Relaxed surfaces of GaLiBaO5Sc2As2Sr2 (Cmme)

Miller indices refer to the conventional cell with roughly a = 5.8 Å, b = 27.4 Å, c = 5.8 Å. A slab's termination, or an adsorbate's site, needn't be the most stable one. Unless it was free, the lattice is the bulk crystal's, which may come from another functional.

A (151) slab (16 As, 8 Ba, 8 Ga, 8 Li, 40 O, 16 Sc and 16 Sr atoms), relaxed in r2SCAN:
112
Lattice="8.3155 0 0 2.1274 17.1467 0 0 0 29.0022" pbc="T T F"
O 3.202 15.625 8.02
O 7.358 15.461 8.098
Ba 1.06 1.688 8.298
Sc 5.309 15.771 8.495
Sc 9.403 15.794 8.486
Li 3.208 9.378 8.67
Ga 7.512 9.549 8.957
Sr 3.19 13.142 8.998
Sr 7.376 13.105 9.032
As 7.333 7.181 9.234
O 2.916 3.183 9.275
O 7.539 3.253 9.316
As 5.364 10.639 9.408
As 9.493 10.776 9.433
As 3.301 6.957 9.507
O 7.393 0.2 9.611
Sr 5.197 4.254 9.612
O 3.066 0.141 9.672
O 5.253 14.264 9.73
O 9.465 14.342 9.78
Sr 1.107 4.607 10.217
Ga 5.298 8.159 10.231
Li 1.189 8.217 10.297
Sc 3.179 1.877 10.784
Sc 7.269 1.903 10.784
O 1.071 1.897 10.996
O 5.222 2.165 10.993
Ba 7.36 16.259 11.346
O 3.197 13.072 11.44
Ba 3.172 16.259 11.357
O 7.35 13.178 11.488
Sc 5.267 13.307 11.67
Sc 9.435 13.283 11.669
Li 7.332 6.973 11.925
Ga 3.217 6.945 11.967
Sr 3.194 10.613 12.182
Sr 7.344 10.632 12.198
O 7.241 0.734 12.584
O 3.191 0.805 12.646
As 3.105 4.55 12.758
As 7.37 4.488 12.783
As 5.232 8.195 12.814
O 5.24 14.918 12.84
As 1.149 8.083 12.935
O 9.454 14.869 12.888
O 9.413 11.817 13.085
O 5.28 11.875 13.114
Sr 1.06 2.014 13.506
Sr 5.223 2.039 13.535
Li 5.255 5.692 13.616
Ga 1.084 5.675 13.685
Sc 5.267 16.502 14.118
Sc 9.414 16.495 14.112
O 7.341 16.595 14.247
O 3.181 16.697 14.255
Ba 3.185 13.599 14.513
Ba 7.336 13.629 14.489
O 7.339 10.532 14.747
O 3.18 10.634 14.755
Sc 5.253 10.727 14.884
Sc 9.422 10.733 14.891
Ga 7.31 4.406 15.317
Li 3.139 4.389 15.386
Sr 3.17 8.043 15.467
Sr 7.333 8.068 15.496
O 5.24 15.354 15.888
O 9.423 15.411 15.917
As 7.244 1.998 16.067
O 9.382 12.359 16.115
As 3.161 1.886 16.189
As 5.288 5.532 16.244
As 1.023 5.594 16.219
O 5.28 12.31 16.163
O 5.202 9.276 16.357
O 9.468 9.348 16.419
Sr 3.177 16.596 16.805
Sr 7.327 16.615 16.82
Ga 5.176 3.137 17.036
Li 1.061 3.109 17.077
Sc 5.253 13.921 17.333
Sc 9.402 13.945 17.333
O 3.17 14.05 17.514
Ba 7.348 10.969 17.645
O 7.323 14.157 17.562
Ba 3.16 10.969 17.657
O 3.171 7.917 18.009
O 7.323 8.185 18.006
Sc 1.124 8.179 18.218
Sc 5.214 8.205 18.219
Li 7.204 1.865 18.705
Ga 3.095 1.923 18.771
Sr 7.286 5.475 18.785
O 9.372 12.886 19.222
O 5.327 9.941 19.33
O 5.267 12.965 19.272
Sr 3.196 5.828 19.39
O 9.315 9.882 19.391
As 5.093 3.125 19.495
As 9.343 16.452 19.569
As 5.156 16.589 19.594
O 0.854 6.829 19.687
O 5.477 6.899 19.727
As 1.06 2.901 19.768
Ga 0.882 0.533 20.045
Sr 3.144 14.124 19.97
Sr 7.33 14.086 20.005
Li 5.185 0.703 20.332
Sc 9.433 11.435 20.516
Sc 5.212 11.458 20.508
Ba 7.333 8.394 20.704
O 3.163 11.767 20.904
O 7.319 11.604 20.983

A (151) slab (16 As, 8 Ba, 8 Ga, 8 Li, 40 O, 16 Sc and 16 Sr atoms), relaxed in r2SCAN with the first 44 atoms held:
112
Lattice="8.3155 0 0 2.1274 17.1467 0 0 0 28.7878" pbc="T T F"
Ga 3.133 1.89 12.046
Li 7.291 1.89 12.046
Sr 3.156 5.599 12.275
Sr 7.287 5.615 12.254
O 9.399 12.839 12.549
O 5.241 12.933 12.621
O 5.173 9.869 12.826
As 5.201 16.631 12.764
As 9.457 16.571 12.842
As 5.163 3.096 12.902
O 9.447 9.798 12.919
As 1.103 3.036 12.981
O 1.064 6.734 13.124
O 5.221 6.828 13.196
Sr 3.148 14.068 13.469
Sr 7.333 14.052 13.491
Ga 1.044 0.63 13.699
Li 5.202 0.63 13.699
Sc 5.223 11.429 14.078
Sc 9.397 11.419 14.091
O 7.31 11.579 14.202
O 3.152 11.673 14.274
Ba 3.158 8.564 14.538
Ba 7.285 8.583 14.513
O 7.291 5.474 14.777
O 3.133 5.568 14.849
Sc 1.046 5.728 14.961
Sc 5.219 5.718 14.973
Li 5.241 16.517 15.352
Ga 9.399 16.517 15.352
Sr 3.11 3.095 15.561
Sr 7.294 3.078 15.582
O 5.221 10.318 15.856
O 9.379 10.413 15.928
O 0.996 7.349 16.132
As 5.28 14.051 16.149
As 9.34 14.111 16.07
As 0.985 0.575 16.209
O 5.27 7.278 16.226
As 5.242 0.516 16.288
O 5.202 4.213 16.43
O 1.044 4.308 16.502
Sr 3.156 11.532 16.797
Sr 7.287 11.548 16.776
O 3.159 10.639 8.114
O 7.319 10.597 8.097
Ba 3.165 13.8 8.278
Ba 7.31 13.83 8.285
Sc 5.248 10.738 8.499
Sc 9.387 10.758 8.495
Li 3.151 4.35 8.716
Ga 7.441 4.519 9.014
Sr 3.149 8.08 9.036
Sr 7.334 8.067 9.064
O 5.217 15.207 9.157
O 9.416 15.302 9.214
As 7.271 2.157 9.315
As 1.115 5.762 9.438
As 3.226 1.956 9.541
As 5.299 5.629 9.474
O 9.367 12.419 9.498
O 5.276 12.357 9.569
O 5.229 9.261 9.756
O 9.403 9.349 9.821
Sr 3.203 16.782 10.205
Sr 7.372 16.778 10.227
Ga 5.222 3.148 10.371
Li 1.131 3.204 10.393
O 3.165 14.091 10.869
Sc 5.241 14.055 10.862
Sc 9.406 14.067 10.861
O 7.322 14.186 10.896
O 3.155 8.047 11.444
Ba 3.138 11.139 11.376
Ba 7.327 11.124 11.394
O 7.308 8.147 11.508
Sc 1.079 8.192 11.725
Sc 5.223 8.215 11.716
Li 3.161 15.258 17.087
Ga 7.281 15.303 17.053
Sc 5.22 8.877 17.404
Sc 9.363 8.903 17.393
O 3.136 9.077 17.47
O 7.288 9.168 17.542
Ba 3.098 5.88 17.822
Ba 7.309 5.865 17.846
O 3.119 3.014 18.014
O 7.275 3.081 18.042
Sc 1.041 3.206 18.437
Sc 5.194 3.244 18.438
Ga 5.216 13.986 18.734
Li 9.317 13.978 18.674
Sr 7.217 0.76 19.208
Sr 3.155 0.767 19.318
O 5.182 5.108 19.289
O 1.045 7.944 19.253
O 5.208 8.045 19.318
O 1.066 5.027 19.37
As 9.323 11.476 19.516
As 5.142 11.572 19.528
As 7.203 15.212 19.489
O 1.019 1.647 19.565
O 5.201 1.796 19.698
As 3.191 15.033 19.747
Sr 3.101 9.111 20.014
Sr 7.303 9.098 20.042
Ga 2.99 12.678 20.015
Li 7.288 12.821 20.335
Sc 1.054 6.46 20.602
Sc 5.196 6.492 20.587
O 7.283 6.831 20.949
O 3.125 6.846 20.958

A (131) slab (12 As, 6 Ba, 6 Ga, 6 Li, 30 O, 12 Sc and 12 Sr atoms), relaxed in r2SCAN with the first 38 atoms held:
84
Lattice="8.3155 0 0 -2.0498 14.9954 0 0 0 27.7782" pbc="T T F"
Ga 1.083 3.891 11.698
Li 5.241 3.891 11.698
O -0.986 8.853 11.681
O 3.172 8.961 11.73
O 5.26 13.816 11.665
O 1.103 13.924 11.714
Sc 1.085 9.141 11.804
Sc 5.258 9.134 11.818
Sr 1.06 0.223 12.291
Sr 5.245 0.212 12.316
O 1.035 10.98 12.59
O 5.309 10.932 12.696
Sr 3.148 6.705 12.97
Sr 7.333 6.694 12.995
Sc 1.085 12.778 13.468
Sc 5.258 12.771 13.482
Li 3.152 3.026 13.588
Ga 7.31 3.026 13.588
O 5.241 7.988 13.572
O 1.083 8.096 13.621
O 3.172 12.952 13.556
O -0.986 13.06 13.605
As 5.28 4.35 14.248
As 1.024 4.391 14.158
Ba -0.98 10.085 14.548
Ba 3.147 10.098 14.52
As 7.251 0.838 14.819
As 3.192 0.797 14.909
O 1.083 12.087 15.446
Li 1.064 2.161 15.479
Ga 5.221 2.161 15.479
O 3.152 7.124 15.462
O 7.31 7.231 15.512
O 5.241 12.195 15.496
Sc 1.081 7.405 15.6
Sc 5.223 7.412 15.585
Sr -0.982 13.478 16.097
Sr 3.148 13.489 16.072
O 3.176 10.44 7.883
O -0.979 10.451 7.887
Sc 1.105 10.851 8.182
Sc 5.249 10.877 8.161
O 5.237 12.576 9.046
O 1.117 12.53 9.127
Sr -1 8.371 9.261
Sr 3.199 8.369 9.294
O 1.091 9.626 9.736
Li 7.308 4.665 9.83
O 5.26 9.731 9.776
Sc 1.102 14.423 9.789
Sc 5.259 14.435 9.782
O -0.972 14.579 9.867
O 3.18 14.641 9.88
Ga 3.301 4.87 10.059
As 5.276 6.169 10.221
As 1.165 6.052 10.308
Ba -1.002 11.895 10.744
Ba 3.195 11.89 10.772
As 3.106 2.633 10.915
As 7.384 2.524 11.166
O 5.17 9.279 16.336
O 1.139 9.231 16.436
Sr 7.272 4.984 16.835
Sr 3.146 4.981 16.863
Sc 5.226 11.065 17.243
Sc 1.083 11.044 17.263
O -1.004 11.172 17.321
Ga 3.12 1.336 17.426
Li 7.226 1.266 17.39
O 1.061 6.436 17.403
O 3.153 11.296 17.368
O 5.233 6.567 17.458
As 5.13 2.655 17.906
Ba -1.027 8.367 18.089
Ba 3.198 8.375 18.108
As 1.076 2.507 18.192
As 0.991 14.075 18.777
As 5.193 13.935 18.869
Ga 0.903 0.258 18.998
Li 5.203 0.47 19.235
O 5.211 10.322 19.2
O 1.083 10.446 19.251
Sr -1.036 11.69 19.689
Sr 3.16 11.69 19.724

A (010) slab (8 As, 4 Ba, 4 Ga, 4 Li, 20 O, 8 Sc and 8 Sr atoms), relaxed in r2SCAN with the first 20 atoms held:
56
Lattice="5.8937 0 0 0 11.7325 0 0 0 29.437" pbc="T T F"
As 2.947 1.397 12.467
As 0 4.469 12.467
As 2.947 7.263 12.467
As 0 10.336 12.467
Sr 0 1.447 14.077
Sr 2.947 4.419 14.077
Sr 0 7.314 14.077
Sr 2.947 10.285 14.077
O 1.473 2.933 15.494
O 4.42 2.933 15.494
O 1.473 8.799 15.494
O 4.42 8.799 15.494
O 1.473 0 15.613
O 4.42 0 15.613
O 1.473 5.866 15.613
O 4.42 5.866 15.613
Sc 2.947 1.477 15.808
Sc 0 4.389 15.808
Sc 2.947 7.344 15.808
Sc 0 10.255 15.808
Sr 2.947 1.568 8.52
Sr 2.947 7.434 8.52
As 0 1.446 9.481
As 2.947 4.551 9.506
As 0 7.312 9.481
As 2.947 10.417 9.506
Li 1.425 3.001 11.007
Li 4.469 3.001 11.007
Ga 1.424 5.848 10.985
Ga 4.47 5.848 10.985
Li 1.425 8.867 11.007
Li 4.469 8.867 11.007
Ga 1.424 11.714 10.985
Ga 4.47 11.714 10.985
Ba 2.947 4.421 17.729
Ba 2.947 10.287 17.729
O 2.947 1.541 17.813
O 0 4.321 17.815
O 2.947 7.407 17.813
O 0 10.187 17.815
Ba 0 1.44 18.012
Ba 0 7.306 18.012
Sc 2.947 1.484 19.775
Sc 0 4.378 19.778
Sc 2.947 7.351 19.775
Sc 0 10.244 19.778
O 1.521 5.816 20.027
O 4.372 5.816 20.027
O 1.521 11.682 20.027
O 4.372 11.682 20.027
O 1.519 2.974 20.122
O 4.375 2.974 20.122
O 1.519 8.84 20.122
O 4.375 8.84 20.122
Sr 2.947 4.421 21.283
Sr 2.947 10.287 21.283

A (111) slab (12 As, 6 Ba, 6 Ga, 6 Li, 30 O, 12 Sc and 12 Sr atoms), relaxed in r2SCAN:
84
Lattice="8.3155 0 0 2.0886 13.7946 0 0 0 28.1002" pbc="T T F"
Ba 3.139 7.565 8.238
O 5.043 9.721 8.294
O 9.479 9.825 8.312
Sr 7.24 10.786 8.348
Sr 3.14 11.148 8.637
Li 7.284 0.719 8.928
As 5.306 2.199 9.026
Ga 3.331 0.983 9.081
As 1.151 1.965 9.053
O 3.111 5.164 9.464
O 7.289 4.975 9.802
Sc 1.024 5.127 9.778
Sc 5.223 5.078 9.772
O 1.122 7.128 9.951
O 5.115 7.104 10.001
Sc 5.241 9.076 10.221
Sc 9.31 9.107 10.209
O 3.123 9.338 10.34
O 7.27 9.493 10.311
As 5.248 12.651 10.458
As 9.433 12.539 10.699
Ga 1.08 0.22 10.842
Li 5.272 0.269 10.889
Sr 7.288 3.135 11.48
Sr 3.125 3.16 11.498
O 5.129 4.628 11.687
O 1.121 4.668 11.683
Ba 7.278 6.853 11.937
Ba 3.11 6.874 12.015
O 9.315 9.093 12.32
O 5.222 9.188 12.334
Sr 3.1 10.582 12.512
Sr 7.285 10.62 12.536
Li 5.216 13.628 12.973
Ga 9.371 13.64 12.976
As 1.004 1.283 13.178
As 5.246 1.272 13.332
O 7.276 4.374 13.681
O 3.119 4.309 13.762
Sc 1.03 4.591 13.802
Sc 5.206 4.609 13.802
O 5.178 6.597 14.022
O 1.049 6.571 14.078
Sc 5.197 8.577 14.298
Sc 9.336 8.559 14.298
O 3.108 8.859 14.338
O 7.266 8.794 14.42
As 9.296 11.896 14.769
As 5.223 11.885 14.922
Li 3.099 13.334 15.127
Ga 7.26 13.322 15.124
Sr 7.257 2.547 15.565
Sr 3.127 2.586 15.588
O 1.005 3.98 15.766
O 5.228 4.075 15.78
Ba 3.117 6.294 16.085
Ba 7.264 6.315 16.163
O 5.106 8.5 16.418
O 9.413 8.54 16.413
Sr 3.102 10.008 16.603
Sr 7.255 10.033 16.62
Li 9.271 12.899 17.211
Ga 5.147 12.948 17.258
As 5.109 0.629 17.401
As 0.979 0.516 17.643
O 7.272 3.675 17.789
O 3.104 3.83 17.76
Sc 0.986 4.092 17.879
Sc 5.233 4.061 17.892
O 5.105 6.04 18.15
O 1.112 6.064 18.1
Sc 5.203 8.041 18.322
Sc 9.32 8.09 18.328
O 7.254 8.193 18.298
O 3.116 8.004 18.637
As 5.076 11.203 19.047
Ga 2.896 12.184 19.019
As 9.237 10.969 19.074
Li 7.258 12.449 19.172
Sr 3.087 2.02 19.463
Sr 7.302 2.382 19.752
O 5.063 3.343 19.788
O 1.184 3.447 19.806
Ba 3.088 5.603 19.862
